Relaxed structures from a DFT study of ZrCp(NMe2)3 adsorbed on TiN(111), with a full layer of O in the places of the next N, and H on one O in three

They can include metastable forms and reference structures, such as a clean host or a free molecule. Learned potentials proposed many of the starting structures, and made any amorphous part.

A slab (C11H30N66O42Ti84Zr), relaxed in rev-vdW-DF2 with the first 84 atoms held:
234
Lattice="13.7076 0 0 -6.8538 11.8711 0 0 0 34.0476" pbc="T T F"
O 4.569 0 5.007
O 1.631 0.566 5.007
O 12.402 1.131 5.007
O 9.465 1.696 5.007
O 6.527 2.261 5.007
O 3.59 2.826 5.007
O 0.653 3.392 5.007
O -2.284 3.956 5.007
O 8.486 4.522 5.007
O 5.549 5.087 5.007
O 2.611 5.653 5.007
O -0.327 6.219 5.007
O -3.264 6.784 5.007
O 7.506 7.348 5.007
O 4.569 7.914 5.007
O 1.632 8.479 5.007
O -1.306 9.045 5.007
O -4.243 9.61 5.007
O 6.527 10.175 5.007
O 3.59 10.741 5.007
O 0.653 11.306 5.007
Ti 9.139 0 5.958
Ti 6.201 0.566 5.958
Ti 3.264 1.131 5.958
Ti 0.327 1.696 5.958
Ti 11.097 2.261 5.958
Ti 8.159 2.826 5.958
Ti 5.222 3.392 5.958
Ti 2.284 3.956 5.958
Ti -0.653 4.522 5.958
Ti 10.117 5.087 5.958
Ti 7.18 5.653 5.958
Ti 4.243 6.219 5.958
Ti 1.306 6.784 5.958
Ti -1.632 7.348 5.958
Ti -4.569 7.914 5.958
Ti 6.201 8.479 5.958
Ti 3.264 9.045 5.958
Ti 0.327 9.61 5.958
Ti -2.611 10.175 5.958
Ti -5.549 10.741 5.958
Ti 5.222 11.306 5.958
N 0 0 7.18
N 10.77 0.566 7.18
N 7.833 1.131 7.18
N 4.896 1.696 7.18
N 1.959 2.261 7.18
N -0.979 2.826 7.18
N 9.791 3.392 7.18
N 6.854 3.956 7.18
N 3.917 4.522 7.18
N 0.979 5.087 7.18
N -1.959 5.653 7.18
N 8.812 6.219 7.18
N 5.875 6.784 7.18
N 2.937 7.348 7.18
N 0 7.914 7.18
N -2.937 8.479 7.18
N 7.833 9.045 7.18
N 4.896 9.61 7.18
N 1.959 10.175 7.18
N -0.979 10.741 7.18
N -3.917 11.306 7.18
Ti 4.569 0 8.401
Ti 1.631 0.566 8.401
Ti 12.402 1.131 8.401
Ti 9.465 1.696 8.401
Ti 6.527 2.261 8.401
Ti 3.59 2.826 8.401
Ti 0.653 3.392 8.401
Ti -2.284 3.956 8.401
Ti 8.486 4.522 8.401
Ti 5.549 5.087 8.401
Ti 2.611 5.653 8.401
Ti -0.327 6.219 8.401
Ti -3.264 6.784 8.401
Ti 7.506 7.348 8.401
Ti 4.569 7.914 8.401
Ti 1.632 8.479 8.401
Ti -1.306 9.045 8.401
Ti -4.243 9.61 8.401
Ti 6.527 10.175 8.401
Ti 3.59 10.741 8.401
Ti 0.653 11.306 8.401
N 9.136 0 9.626
N 6.203 0.564 9.625
N 3.266 1.125 9.627
N 0.328 1.696 9.624
N 11.102 2.26 9.622
N 8.16 2.822 9.624
N 5.221 3.393 9.627
N 2.291 3.957 9.628
N -0.65 4.521 9.623
N 10.117 5.09 9.626
N 7.187 5.654 9.626
N 4.244 6.213 9.627
N 1.304 6.786 9.628
N -1.624 7.351 9.628
N -4.567 7.911 9.626
N 6.2 8.48 9.626
N 3.27 9.044 9.627
N 0.33 9.608 9.626
N -2.61 10.174 9.627
N -5.541 10.74 9.626
N 5.225 11.301 9.626
Ti 10.769 0.56 10.843
Ti 1.968 2.255 10.847
Ti 9.792 3.387 10.841
Ti 6.859 3.958 10.849
Ti 0.984 5.091 10.847
Ti -1.951 5.658 10.846
Ti 5.88 6.779 10.849
Ti -6.843 11.864 10.845
Ti 7.831 1.127 10.86
Ti 4.9 1.694 10.853
Ti -0.973 2.825 10.863
Ti 3.919 4.52 10.872
Ti 8.819 6.217 10.87
Ti 2.941 7.346 10.853
Ti 0.007 7.919 10.866
Ti -2.932 8.475 10.854
Ti 7.837 9.043 10.851
Ti 4.901 9.61 10.871
Ti 1.966 10.171 10.854
Ti -0.975 10.739 10.852
Ti -3.906 11.3 10.864
N 1.636 0.563 12.088
N 12.407 1.133 12.067
N 9.47 1.694 12.076
N 6.542 2.249 12.079
N 3.596 2.836 12.085
N 0.649 3.387 12.071
N -2.275 3.951 12.066
N 8.491 4.534 12.076
N 5.54 5.081 12.084
N 2.624 5.643 12.085
N -0.324 6.215 12.09
N -3.271 6.779 12.083
N 7.522 7.337 12.083
N 4.574 7.924 12.084
N 1.622 8.471 12.086
N -1.291 9.03 12.086
N -4.237 9.623 12.085
N 6.521 10.17 12.082
N 3.604 10.729 12.083
N 0.66 11.317 12.081
N -2.296 11.866 12.084
Ti 8.188 2.9 13.243
Ti 10.18 5.034 13.249
Ti 6.124 0.537 13.265
Ti 3.275 1.21 13.267
Ti 0.341 1.685 13.292
Ti 11.08 2.255 13.288
Ti 5.291 3.334 13.264
Ti 2.208 3.927 13.265
Ti -0.65 4.534 13.298
Ti 7.105 5.622 13.269
Ti 4.261 6.298 13.269
Ti 1.366 6.722 13.264
Ti -1.705 7.309 13.27
Ti -4.548 7.995 13.269
Ti 6.27 8.424 13.258
Ti 3.184 9.017 13.27
Ti 0.347 9.69 13.266
Ti -2.543 10.119 13.264
Ti -5.627 10.72 13.267
Ti 5.241 11.384 13.261
Ti 2.355 11.827 13.25
O 0.002 0.001 14.308
O 10.78 0.572 14.309
O 4.902 1.693 14.304
O 1.957 2.258 14.31
O -0.984 2.819 14.298
O 9.805 3.382 14.299
O 6.873 3.947 14.305
O 0.981 5.08 14.306
O -1.955 5.638 14.319
O 5.882 6.781 14.301
O 2.941 7.344 14.304
O -2.928 8.472 14.304
O 7.837 9.045 14.301
O 1.969 10.184 14.311
O -0.969 10.739 14.307
O 7.841 1.139 14.388
O 3.924 4.518 14.406
O 8.813 6.216 14.407
O 0.006 7.912 14.409
O 4.904 9.599 14.408
O -3.911 11.301 14.408
H 7.849 1.14 15.359
H 3.937 4.519 15.378
H 8.785 6.231 15.38
H 0.008 7.92 15.38
H 4.944 9.525 15.376
H -3.896 11.283 15.38
H -1.153 2.702 15.936
H 8.222 3.478 16.336
H 10.478 4.935 16.312
H 3.683 11.22 16.338
H 0.579 4.107 16.612
H 1.269 11.475 16.584
H -0.316 0.688 16.73
H 0.972 1.894 16.658
H -1.01 4.828 16.921
N -0.975 2.699 16.982
C 0.039 1.624 17.181
C 8.782 3.785 17.218
C -0.333 4.02 17.224
C 9.96 4.575 17.203
C 3.727 11.558 17.387
C 8.232 0.211 17.503
H 7.5 1.033 17.492
H 11.61 0.076 17.555
N 9.581 0.722 17.643
Zr 10.704 2.34 18.105
H 3.61 10.696 18.073
H 0.233 1.484 18.254
H -0.069 4.126 18.287
H 1.115 11.415 18.348
C 8.482 3.474 18.571
C 10.368 4.776 18.554
H 7.644 2.876 18.921
H -2.473 5.35 18.879
C 9.457 4.094 19.399
N 11.531 1.791 19.917
H 3.784 11.754 20.081
H -1.225 3.665 20.188
H 9.5 4.045 20.485
C 11.244 0.582 20.671
C -1.416 2.726 20.728
H 12.177 0.064 20.97
H -0.431 2.302 21.01
H 10.688 0.812 21.602
H 11.762 2.978 21.67

A slab (C11H30N66O42Ti84Zr), relaxed in vdW-DF2 with the first 84 atoms held:
234
Lattice="14.0279 0 0 -7.014 12.1485 0 0 0 34.8432" pbc="T T F"
O 4.676 0 5.124
O 1.669 0.579 5.124
O 12.692 1.157 5.124
O 9.686 1.736 5.124
O 6.68 2.314 5.124
O 3.674 2.892 5.124
O 0.668 3.471 5.124
O -2.338 4.049 5.124
O 8.684 4.628 5.124
O 5.678 5.206 5.124
O 2.672 5.785 5.124
O -0.334 6.364 5.124
O -3.34 6.942 5.124
O 7.682 7.52 5.124
O 4.676 8.099 5.124
O 1.67 8.677 5.124
O -1.336 9.256 5.124
O -4.342 9.835 5.124
O 6.68 10.413 5.124
O 3.674 10.992 5.124
O 0.668 11.57 5.124
Ti 9.352 0 6.098
Ti 6.346 0.579 6.098
Ti 3.34 1.157 6.098
Ti 0.334 1.736 6.098
Ti 11.356 2.314 6.098
Ti 8.35 2.892 6.098
Ti 5.344 3.471 6.098
Ti 2.338 4.049 6.098
Ti -0.668 4.628 6.098
Ti 10.354 5.206 6.098
Ti 7.348 5.785 6.098
Ti 4.342 6.364 6.098
Ti 1.336 6.942 6.098
Ti -1.67 7.52 6.098
Ti -4.676 8.099 6.098
Ti 6.346 8.677 6.098
Ti 3.34 9.256 6.098
Ti 0.334 9.835 6.098
Ti -2.672 10.413 6.098
Ti -5.678 10.992 6.098
Ti 5.344 11.57 6.098
N 0 0 7.348
N 11.022 0.579 7.348
N 8.016 1.157 7.348
N 5.01 1.736 7.348
N 2.005 2.314 7.348
N -1.002 2.892 7.348
N 10.02 3.471 7.348
N 7.014 4.049 7.348
N 4.008 4.628 7.348
N 1.002 5.206 7.348
N -2.004 5.785 7.348
N 9.018 6.364 7.348
N 6.013 6.942 7.348
N 3.006 7.52 7.348
N 0 8.099 7.348
N -3.006 8.677 7.348
N 8.016 9.256 7.348
N 5.01 9.835 7.348
N 2.005 10.413 7.348
N -1.002 10.992 7.348
N -4.008 11.57 7.348
Ti 4.676 0 8.597
Ti 1.669 0.579 8.597
Ti 12.692 1.157 8.597
Ti 9.686 1.736 8.597
Ti 6.68 2.314 8.597
Ti 3.674 2.892 8.597
Ti 0.668 3.471 8.597
Ti -2.338 4.049 8.597
Ti 8.684 4.628 8.597
Ti 5.678 5.206 8.597
Ti 2.672 5.785 8.597
Ti -0.334 6.364 8.597
Ti -3.34 6.942 8.597
Ti 7.682 7.52 8.597
Ti 4.676 8.099 8.597
Ti 1.67 8.677 8.597
Ti -1.336 9.256 8.597
Ti -4.342 9.835 8.597
Ti 6.68 10.413 8.597
Ti 3.674 10.992 8.597
Ti 0.668 11.57 8.597
N 9.351 0.003 9.85
N 6.351 0.579 9.849
N 11.364 2.314 9.849
N 8.352 2.888 9.849
N -0.666 4.623 9.849
N 10.353 5.209 9.85
N 7.355 5.786 9.85
N 0.336 9.83 9.849
N 3.341 1.151 9.851
N 0.333 1.737 9.85
N 5.343 3.473 9.85
N 2.345 4.05 9.851
N 4.344 6.359 9.85
N 1.334 6.944 9.851
N -1.662 7.521 9.851
N -4.674 8.095 9.85
N 6.345 8.68 9.851
N 3.348 9.257 9.85
N -2.674 10.414 9.851
N -5.671 10.992 9.851
N 5.346 11.565 9.85
Ti 11.026 0.577 11.095
Ti 8.016 1.155 11.123
Ti 5.014 1.734 11.095
Ti 2.008 2.31 11.096
Ti -0.996 2.892 11.128
Ti 10.027 3.467 11.093
Ti 7.019 4.05 11.094
Ti 4.012 4.627 11.128
Ti 1.006 5.205 11.095
Ti -1.997 5.786 11.094
Ti 9.023 6.363 11.129
Ti 6.018 6.938 11.095
Ti 3.011 7.519 11.095
Ti 0.005 8.102 11.127
Ti -3.001 8.673 11.097
Ti 8.021 9.255 11.096
Ti 5.015 9.834 11.129
Ti 2.01 10.409 11.095
Ti -0.998 10.99 11.095
Ti -4.001 11.567 11.127
Ti -7.006 12.145 11.097
N 1.678 0.572 12.368
N 12.697 1.164 12.363
N 9.684 1.732 12.36
N 6.691 2.305 12.361
N 3.679 2.901 12.365
N 0.662 3.466 12.362
N -2.327 4.041 12.36
N 8.688 4.638 12.36
N 5.672 5.201 12.366
N 2.684 5.777 12.363
N -0.33 6.369 12.366
N -3.346 6.939 12.364
N 7.695 7.511 12.366
N 4.681 8.107 12.365
N 1.663 8.673 12.365
N -1.324 9.246 12.366
N -4.337 9.843 12.368
N 6.674 10.408 12.365
N 3.686 10.982 12.364
N 0.673 11.579 12.362
N -2.346 12.143 12.365
Ti 6.256 0.547 13.579
Ti 3.356 1.249 13.581
Ti 0.386 1.689 13.588
Ti 11.289 2.288 13.597
Ti 8.376 2.98 13.566
Ti 5.421 3.409 13.578
Ti 2.252 4.017 13.577
Ti -0.656 4.694 13.588
Ti 10.423 5.148 13.562
Ti 7.262 5.753 13.587
Ti 4.362 6.455 13.581
Ti 1.408 6.878 13.575
Ti -1.756 7.482 13.584
Ti -4.655 8.19 13.586
Ti 6.421 8.615 13.576
Ti 3.25 9.226 13.584
Ti 0.356 9.927 13.579
Ti -2.597 10.35 13.577
Ti -5.768 10.965 13.585
Ti 5.364 11.659 13.58
Ti 2.414 12.092 13.568
O 11.027 0.576 14.607
O 5.016 1.733 14.607
O 2.009 2.315 14.608
O 10.028 3.468 14.601
O 7.028 4.043 14.609
O 1.011 5.205 14.598
O -1.999 5.779 14.613
O 6.018 6.939 14.607
O 3.01 7.518 14.606
O -2.997 8.673 14.608
O 8.022 9.255 14.607
O 2.012 10.417 14.61
O -0.994 10.991 14.608
O -7.011 12.146 14.611
O 8.018 1.161 14.703
O -1.007 2.889 14.724
O 4.013 4.625 14.721
O 9.022 6.359 14.725
O 0.006 8.097 14.722
O 5.016 9.828 14.721
O -4.004 11.568 14.723
H 8.024 1.146 15.672
H -1.028 2.883 15.747
H 4.019 4.623 15.691
H 9.024 6.348 15.697
H 0.011 8.102 15.692
H 5.028 9.813 15.691
H -3.997 11.56 15.693
H 10.98 5.256 16.724
H 8.761 3.739 16.843
H 1.032 1.971 16.908
H 0.759 4.254 16.854
H 4.043 11.378 16.958
H 1.72 12.028 17.029
H -0.734 5.054 17.329
H -0.237 0.862 17.405
N -0.781 2.927 17.519
C 0.221 1.826 17.631
C -0.063 4.232 17.576
C 10.495 4.905 17.623
C 9.33 4.09 17.69
H 8.259 1.404 17.84
C 8.88 0.51 17.919
C 4.115 11.798 17.97
N 10.295 0.866 18.086
H 5.165 12.017 18.176
H 0.663 1.779 18.637
Zr 11.348 2.607 18.575
H 0.369 4.418 18.573
H 3.794 11.031 18.69
H 1.496 12.072 18.774
C 10.943 5.138 18.957
C 9.064 3.816 19.063
H -2.225 5.725 19.245
H 8.245 3.227 19.448
C 10.059 4.465 19.847
N 12.12 1.981 20.425
H -0.51 3.579 20.471
H 10.812 0.362 20.799
H 10.126 4.456 20.924
C -0.929 2.818 21.134
C 11.542 0.976 21.327
H -0.091 2.215 21.513
H 12.322 0.314 21.732
H -1.379 3.334 21.998
H 11.036 1.444 22.187

A slab (C11H30N66O42Ti84Zr), relaxed in rev-vdW-DF2 with the first 84 atoms held:
234
Lattice="13.7076 0 0 -6.8538 11.8711 0 0 0 34.0476" pbc="T T F"
O 4.569 0 5.007
O 1.631 0.566 5.007
O 12.402 1.131 5.007
O 9.465 1.696 5.007
O 6.527 2.261 5.007
O 3.59 2.826 5.007
O 0.653 3.392 5.007
O -2.284 3.956 5.007
O 8.486 4.522 5.007
O 5.549 5.087 5.007
O 2.611 5.653 5.007
O -0.327 6.219 5.007
O -3.264 6.784 5.007
O 7.506 7.348 5.007
O 4.569 7.914 5.007
O 1.632 8.479 5.007
O -1.306 9.045 5.007
O -4.243 9.61 5.007
O 6.527 10.175 5.007
O 3.59 10.741 5.007
O 0.653 11.306 5.007
Ti 9.139 0 5.958
Ti 6.201 0.566 5.958
Ti 3.264 1.131 5.958
Ti 0.327 1.696 5.958
Ti 11.097 2.261 5.958
Ti 8.159 2.826 5.958
Ti 5.222 3.392 5.958
Ti 2.284 3.956 5.958
Ti -0.653 4.522 5.958
Ti 10.117 5.087 5.958
Ti 7.18 5.653 5.958
Ti 4.243 6.219 5.958
Ti 1.306 6.784 5.958
Ti -1.632 7.348 5.958
Ti -4.569 7.914 5.958
Ti 6.201 8.479 5.958
Ti 3.264 9.045 5.958
Ti 0.327 9.61 5.958
Ti -2.611 10.175 5.958
Ti -5.549 10.741 5.958
Ti 5.222 11.306 5.958
N 0 0 7.18
N 10.77 0.566 7.18
N 7.833 1.131 7.18
N 4.896 1.696 7.18
N 1.959 2.261 7.18
N -0.979 2.826 7.18
N 9.791 3.392 7.18
N 6.854 3.956 7.18
N 3.917 4.522 7.18
N 0.979 5.087 7.18
N -1.959 5.653 7.18
N 8.812 6.219 7.18
N 5.875 6.784 7.18
N 2.937 7.348 7.18
N 0 7.914 7.18
N -2.937 8.479 7.18
N 7.833 9.045 7.18
N 4.896 9.61 7.18
N 1.959 10.175 7.18
N -0.979 10.741 7.18
N -3.917 11.306 7.18
Ti 4.569 0 8.401
Ti 1.631 0.566 8.401
Ti 12.402 1.131 8.401
Ti 9.465 1.696 8.401
Ti 6.527 2.261 8.401
Ti 3.59 2.826 8.401
Ti 0.653 3.392 8.401
Ti -2.284 3.956 8.401
Ti 8.486 4.522 8.401
Ti 5.549 5.087 8.401
Ti 2.611 5.653 8.401
Ti -0.327 6.219 8.401
Ti -3.264 6.784 8.401
Ti 7.506 7.348 8.401
Ti 4.569 7.914 8.401
Ti 1.632 8.479 8.401
Ti -1.306 9.045 8.401
Ti -4.243 9.61 8.401
Ti 6.527 10.175 8.401
Ti 3.59 10.741 8.401
Ti 0.653 11.306 8.401
N 9.14 0.002 9.622
N 6.205 0.567 9.622
N 3.264 1.127 9.626
N 0.326 1.699 9.627
N 11.104 2.262 9.628
N 8.162 2.826 9.623
N 5.221 3.393 9.629
N 2.291 3.959 9.628
N -0.65 4.519 9.627
N 10.117 5.09 9.628
N 7.187 5.653 9.628
N 4.244 6.213 9.628
N 1.304 6.785 9.626
N -1.626 7.347 9.627
N -4.566 7.912 9.625
N 6.202 8.476 9.625
N 3.271 9.043 9.625
N 0.328 9.606 9.624
N -2.614 10.176 9.626
N -5.545 10.74 9.625
N 5.225 11.299 9.624
Ti 10.782 0.557 10.843
Ti 9.796 3.396 10.847
Ti -2.932 8.475 10.85
Ti 7.836 9.04 10.849
Ti 1.97 10.168 10.839
Ti -0.982 10.739 10.839
Ti -6.848 11.869 10.848
Ti 7.837 1.131 10.861
Ti 4.893 1.689 10.851
Ti 1.964 2.263 10.853
Ti -0.976 2.827 10.871
Ti 6.861 3.961 10.85
Ti 3.923 4.52 10.873
Ti 0.984 5.087 10.855
Ti -1.953 5.651 10.857
Ti 8.819 6.224 10.862
Ti 5.879 6.776 10.853
Ti 2.941 7.346 10.853
Ti 0.006 7.916 10.87
Ti 4.905 9.603 10.863
Ti -3.917 11.303 10.863
N 4.573 0 12.084
N 1.648 0.555 12.081
N 12.409 1.141 12.081
N 9.461 1.695 12.068
N 6.539 2.256 12.073
N 3.595 2.836 12.088
N 0.644 3.387 12.087
N -2.272 3.947 12.086
N 8.489 4.514 12.092
N 5.539 5.08 12.087
N 2.622 5.644 12.089
N -0.321 6.231 12.086
N -3.274 6.775 12.085
N 7.521 7.332 12.083
N 4.573 7.926 12.084
N 1.628 8.474 12.077
N -1.296 9.036 12.074
N -4.235 9.62 12.079
N 6.516 10.169 12.077
N 3.595 10.737 12.081
N 0.658 11.313 12.057
Ti 0.345 9.685 13.237
Ti -2.537 10.137 13.246
Ti 6.19 0.559 13.289
Ti 3.288 1.205 13.267
Ti 0.393 1.638 13.264
Ti 11.02 2.232 13.263
Ti 8.161 2.825 13.32
Ti 5.287 3.332 13.264
Ti 2.207 3.928 13.274
Ti -0.636 4.604 13.271
Ti 10.176 5.025 13.265
Ti 7.107 5.613 13.267
Ti 4.263 6.301 13.269
Ti 1.362 6.735 13.266
Ti -1.702 7.321 13.268
Ti -4.548 7.993 13.264
Ti 6.269 8.422 13.258
Ti 3.183 9.033 13.261
Ti -5.625 10.71 13.257
Ti 5.236 11.384 13.26
Ti 2.303 11.86 13.276
O 10.774 0.558 14.295
O 7.84 1.104 14.29
O 4.907 1.677 14.318
O 1.967 2.255 14.304
O 9.793 3.38 14.308
O 6.865 3.945 14.309
O 0.985 5.091 14.313
O -1.956 5.651 14.307
O 5.884 6.779 14.302
O 2.941 7.355 14.306
O -2.926 8.481 14.303
O 7.841 9.042 14.299
O 1.954 10.183 14.324
O -0.955 10.737 14.324
O -6.85 11.865 14.298
O -0.974 2.821 14.407
O 3.923 4.52 14.41
O 8.816 6.216 14.408
O -0.001 7.944 14.392
O 4.905 9.606 14.406
O -3.926 11.296 14.399
H -0.965 2.812 15.379
H 3.929 4.514 15.381
H 8.802 6.212 15.379
H -0.015 8.134 15.361
H 4.968 9.591 15.376
H -4.004 11.274 15.369
H 7.756 0.107 15.853
H 2.11 7.898 16.218
H -2.612 9.277 16.183
H 4.69 0.073 16.288
H 0.117 6.297 16.523
H 9.813 0.997 16.606
H 7.953 2.284 16.682
H 2.909 11.104 16.688
H 6.314 1.623 16.834
N 7.868 0.168 16.89
C 9.339 0.147 17.121
C -2.461 9.87 17.088
C -2.234 11.271 17.143
C 7.343 1.528 17.199
H -1.389 6.996 17.156
C 1.75 8.247 17.201
C -0.304 6.941 17.316
N 0.284 8.28 17.29
H 2.173 9.267 17.337
Zr -0.082 10.206 17.88
H 2.192 7.615 17.994
H 9.546 0.188 18.2
H 7.382 1.712 18.283
H -0.109 6.448 18.289
C -2.392 9.368 18.416
C -2.046 11.631 18.508
H -2.514 8.329 18.713
H 4.998 0.764 18.88
C -2.143 10.457 19.295
N 0.893 10.27 19.699
H 1.395 8.222 19.855
H 7.223 0.43 20.001
H -2.037 10.397 20.375
C 1.392 9.138 20.459
C 0.803 11.448 20.543
H 2.425 9.317 20.818
H 1.804 11.761 20.898
H 0.765 8.951 21.355
H 0.178 11.266 21.442

A slab (C11H30N66O42Ti84Zr), relaxed in vdW-DF2 with the first 84 atoms held:
234
Lattice="14.0279 0 0 -7.014 12.1485 0 0 0 34.8432" pbc="T T F"
O 4.676 0 5.124
O 1.669 0.579 5.124
O 12.692 1.157 5.124
O 9.686 1.736 5.124
O 6.68 2.314 5.124
O 3.674 2.892 5.124
O 0.668 3.471 5.124
O -2.338 4.049 5.124
O 8.684 4.628 5.124
O 5.678 5.206 5.124
O 2.672 5.785 5.124
O -0.334 6.364 5.124
O -3.34 6.942 5.124
O 7.682 7.52 5.124
O 4.676 8.099 5.124
O 1.67 8.677 5.124
O -1.336 9.256 5.124
O -4.342 9.835 5.124
O 6.68 10.413 5.124
O 3.674 10.992 5.124
O 0.668 11.57 5.124
Ti 9.352 0 6.098
Ti 6.346 0.579 6.098
Ti 3.34 1.157 6.098
Ti 0.334 1.736 6.098
Ti 11.356 2.314 6.098
Ti 8.35 2.892 6.098
Ti 5.344 3.471 6.098
Ti 2.338 4.049 6.098
Ti -0.668 4.628 6.098
Ti 10.354 5.206 6.098
Ti 7.348 5.785 6.098
Ti 4.342 6.364 6.098
Ti 1.336 6.942 6.098
Ti -1.67 7.52 6.098
Ti -4.676 8.099 6.098
Ti 6.346 8.677 6.098
Ti 3.34 9.256 6.098
Ti 0.334 9.835 6.098
Ti -2.672 10.413 6.098
Ti -5.678 10.992 6.098
Ti 5.344 11.57 6.098
N 0 0 7.348
N 11.022 0.579 7.348
N 8.016 1.157 7.348
N 5.01 1.736 7.348
N 2.005 2.314 7.348
N -1.002 2.892 7.348
N 10.02 3.471 7.348
N 7.014 4.049 7.348
N 4.008 4.628 7.348
N 1.002 5.206 7.348
N -2.004 5.785 7.348
N 9.018 6.364 7.348
N 6.013 6.942 7.348
N 3.006 7.52 7.348
N 0 8.099 7.348
N -3.006 8.677 7.348
N 8.016 9.256 7.348
N 5.01 9.835 7.348
N 2.005 10.413 7.348
N -1.002 10.992 7.348
N -4.008 11.57 7.348
Ti 4.676 0 8.597
Ti 1.669 0.579 8.597
Ti 12.692 1.157 8.597
Ti 9.686 1.736 8.597
Ti 6.68 2.314 8.597
Ti 3.674 2.892 8.597
Ti 0.668 3.471 8.597
Ti -2.338 4.049 8.597
Ti 8.684 4.628 8.597
Ti 5.678 5.206 8.597
Ti 2.672 5.785 8.597
Ti -0.334 6.364 8.597
Ti -3.34 6.942 8.597
Ti 7.682 7.52 8.597
Ti 4.676 8.099 8.597
Ti 1.67 8.677 8.597
Ti -1.336 9.256 8.597
Ti -4.342 9.835 8.597
Ti 6.68 10.413 8.597
Ti 3.674 10.992 8.597
Ti 0.668 11.57 8.597
N 9.353 0.003 9.845
N 6.351 0.581 9.845
N 8.352 2.891 9.846
N -1.664 7.519 9.85
N -4.672 8.098 9.848
N 3.349 9.254 9.849
N 0.336 9.83 9.847
N -5.676 10.992 9.849
N 5.347 11.562 9.849
N 3.339 1.153 9.851
N 0.333 1.739 9.852
N 11.363 2.315 9.853
N 5.343 3.472 9.855
N 2.345 4.051 9.852
N -0.666 4.623 9.851
N 10.352 5.209 9.854
N 7.357 5.785 9.853
N 4.343 6.358 9.852
N 1.334 6.943 9.85
N 6.347 8.675 9.85
N -2.676 10.416 9.85
Ti 0.004 0 11.097
Ti 11.036 0.567 11.089
Ti 8.02 1.158 11.123
Ti 5.005 1.725 11.095
Ti 2.011 2.317 11.101
Ti -1.001 2.893 11.134
Ti 10.022 3.476 11.096
Ti 7.026 4.055 11.096
Ti 4.016 4.625 11.137
Ti 1.007 5.204 11.099
Ti -2 5.782 11.102
Ti 9.026 6.38 11.119
Ti 6.016 6.933 11.099
Ti 3.009 7.518 11.101
Ti 0.005 8.102 11.13
Ti -2.999 8.674 11.098
Ti 8.02 9.253 11.097
Ti 5.021 9.825 11.124
Ti 2.019 10.405 11.082
Ti -1.007 10.992 11.082
Ti -4.016 11.567 11.12
N 9.684 1.739 12.348
N 0.67 11.574 12.334
N 4.684 0.001 12.366
N 1.686 0.569 12.366
N 12.697 1.165 12.365
N 6.69 2.311 12.355
N 3.678 2.901 12.37
N 0.66 3.467 12.371
N -2.327 4.041 12.369
N 8.686 4.618 12.373
N 5.67 5.201 12.37
N 2.684 5.776 12.373
N -0.33 6.374 12.368
N -3.351 6.934 12.368
N 7.696 7.505 12.367
N 4.68 8.11 12.369
N 1.668 8.673 12.357
N -1.329 9.249 12.354
N -4.336 9.844 12.363
N 6.671 10.409 12.363
N 3.677 10.988 12.364
Ti 0.352 9.922 13.537
Ti 6.339 0.576 13.623
Ti 3.37 1.246 13.58
Ti 0.409 1.669 13.577
Ti 11.268 2.28 13.574
Ti 5.416 3.405 13.569
Ti 2.247 4.017 13.589
Ti -0.65 4.724 13.584
Ti 10.417 5.133 13.574
Ti 7.263 5.738 13.579
Ti 4.363 6.464 13.588
Ti 1.407 6.884 13.574
Ti -1.76 7.489 13.578
Ti -4.651 8.194 13.581
Ti 6.424 8.612 13.569
Ti 3.243 9.242 13.576
Ti -2.588 10.37 13.554
Ti -5.768 10.959 13.576
Ti 5.355 11.663 13.574
Ti 2.359 12.144 13.582
Ti 8.349 2.884 13.664
O 11.019 0.57 14.616
O 8.023 1.133 14.598
O 5.024 1.714 14.625
O 2.014 2.308 14.614
O 10.016 3.46 14.621
O 7.029 4.038 14.619
O 1.005 5.211 14.626
O -2.004 5.783 14.617
O 6.022 6.936 14.614
O 3.006 7.529 14.624
O -2.992 8.683 14.619
O 8.023 9.254 14.614
O 1.992 10.423 14.63
O -0.978 10.991 14.624
O 7.014 12.144 14.612
O -0.998 2.889 14.723
O 4.015 4.625 14.725
O 9.022 6.362 14.722
O 0.001 8.124 14.702
O 5.019 9.831 14.722
O -4.011 11.566 14.719
H -0.994 2.879 15.692
H 4.029 4.609 15.694
H 9.008 6.351 15.691
H -0.002 8.248 15.669
H 5.084 9.812 15.688
H -4.059 11.566 15.688
H 1.207 11.591 16.292
H -2.667 9.554 16.653
H -1.899 12.135 16.701
H -0.381 6.366 16.842
H 1.917 7.445 16.821
H 3.45 12.102 16.886
H 8.851 1.646 17.044
H 3.05 10.401 17.147
H 7.137 1.297 17.272
N 1.381 11.717 17.298
H -1.741 7.31 17.454
C -2.465 10.142 17.539
C 2.85 11.416 17.488
C 8.14 1.028 17.593
C -2.053 11.504 17.564
C -0.718 7.004 17.665
C 1.598 7.795 17.808
N 0.159 8.193 17.819
H 2.241 8.645 18.069
H 1.788 7.005 18.545
Zr -0.023 10.16 18.452
H 3.099 11.512 18.545
H -0.705 6.404 18.585
H 8.255 1.201 18.665
C -2.518 9.677 18.885
C -1.869 11.884 18.928
H -2.799 8.685 19.203
H 5.442 0.713 19.277
C -2.157 10.756 19.746
N 0.985 10.214 20.284
H 1.461 8.152 20.47
H 7.586 0.133 20.581
H -2.115 10.722 20.824
C 1.52 9.073 21.047
C 0.995 11.43 21.117
H 2.572 9.24 21.32
H 2.022 11.697 21.405
H 0.956 8.925 21.98
H 0.416 11.29 22.042
